Relaxed structures: In0.8125Al0.1875As/InAs0.8125Sb0.1875 on InAs0.8125Sb0.1875(001)

Each layer is strained to the substrate's lattice, and an alloy is one quasirandom cell.

Bulk In0.8125Al0.1875As, strained in its (001) plane (In0.8125Al0.1875As), relaxed in r2SCAN+rVV10:
{"group": "C2", "cell": {"a": 12.338, "b": 12.338, "c": 11.63, "beta": 90.0}, "sites": [["Al", "2a", 0, 0.7458, 0], ["Al", "4c", 0.0001, 0.5021, 0.2474], ["As", "4c", 0.1133, 0.625, 0.875], ["As", "4c", 0.1193, 0.6191, 0.3671], ["As", "4c", 0.1195, 0.3808, 0.1328], ["As", "4c", 0.1198, 0.3816, 0.6355], ["As", "4c", 0.12, 0.8684, 0.1148], ["As", "4c", 0.1253, 0.1254, 0.8776], ["As", "4c", 0.1256, 0.8745, 0.6224], ["As", "4c", 0.1259, 0.1251, 0.3748], ["In", "2a", 0, 0.2546, 0], ["In", "2b", 0, 0.2547, 0.5], ["In", "2b", 0, 0.7455, 0.5], ["In", "4c", 0.0003, 0.9976, 0.2475], ["In", "4c", 0.2456, 0.5002, 0.5007], ["In", "4c", 0.2458, 0.4999, 0.9999], ["In", "4c", 0.2478, 0.7497, 0.752], ["In", "4c", 0.248, 0.7502, 0.2471]]}

A superlattice of the two layers (5 Al, 44 As, 43 In and 4 Sb atoms), relaxed in r2SCAN:
96
Lattice="8.7243 0 0 0 8.7243 0 0 0 35.956" pbc="T T T"
In 4.386 0.067 0.742
In 8.696 4.377 0.698
Al 4.384 4.283 0.752
In 8.694 8.708 0.758
As 2.27 4.339 2.068
As 2.192 0.013 2.201
As 6.449 4.442 2.169
As 6.523 8.631 2.3
In 2.207 2.218 3.647
In 2.227 6.499 3.607
Al 6.5 6.5 3.62
In 6.52 2.213 3.652
As 8.626 6.525 4.952
As 0.002 2.183 5.088
As 4.463 6.434 5.083
As 4.362 2.278 5.18
Al 4.38 4.376 6.515
In 8.708 4.388 6.516
In 4.378 8.697 6.525
In 8.706 8.685 6.524
As 2.286 4.376 7.883
As 6.437 4.362 7.912
As 2.191 8.712 8.009
As 6.532 8.72 8.04
In 2.226 2.224 9.464
In 6.504 2.223 9.472
In 2.225 6.501 9.461
In 6.5 6.498 9.469
As 8.718 2.199 10.921
As 0.001 6.521 10.891
As 4.361 6.438 11.024
As 4.375 2.286 11.053
Al 4.378 4.383 12.426
In 8.703 4.378 12.422
In 4.381 8.705 12.423
In 8.701 8.705 12.384
As 2.284 4.368 13.775
As 6.437 4.467 13.862
As 6.548 8.621 13.941
As 2.171 8.722 13.855
In 2.216 2.205 15.297
In 6.511 2.202 15.295
In 2.203 6.522 15.313
Al 6.525 6.525 15.305
As 0 2.2 16.733
As 4.471 6.544 16.729
As 8.62 6.52 16.687
As 4.364 2.18 16.827
In 8.701 -0.001 18.196
In 8.7 4.36 18.237
In 4.384 4.389 18.282
In 4.384 8.697 18.28
As 2.156 0 19.721
As 2.164 4.362 19.736
As 6.57 0.019 19.77
As 6.56 4.343 19.787
In 2.097 6.547 21.219
In 6.628 6.547 21.236
In 2.185 2.178 21.266
In 6.541 2.177 21.317
As 0.014 2.181 22.79
As 4.351 2.179 22.833
As 0.006 6.545 22.808
Sb 4.358 6.546 22.843
In 0.005 0.008 24.302
In 0.005 4.355 24.302
In 4.358 4.274 24.45
In 4.359 0.09 24.452
As 2.127 0.016 25.885
As 6.598 0.017 25.878
As 2.126 4.349 25.887
As 6.599 4.348 25.881
In 2.073 2.18 27.402
In 6.651 2.181 27.4
In 2.087 6.547 27.385
In 6.637 6.547 27.383
As 0 2.175 29.005
Sb 4.362 2.184 28.996
Sb 4.36 6.548 29.006
As 0.001 6.555 29.012
In 0.003 0.022 30.544
In 0.003 4.347 30.507
In 4.358 0.01 30.717
In 4.357 4.361 30.715
As 6.587 0.032 32.133
As 2.117 4.336 32.12
As 6.606 4.344 32.101
As 2.136 0.04 32.151
In 2.082 6.539 33.578
In 6.64 6.539 33.57
In 2.17 2.203 33.715
In 6.556 2.203 33.672
As 8.702 2.167 35.21
As 4.386 2.284 35.231
Sb 4.364 6.447 35.171
As 8.719 6.56 35.167
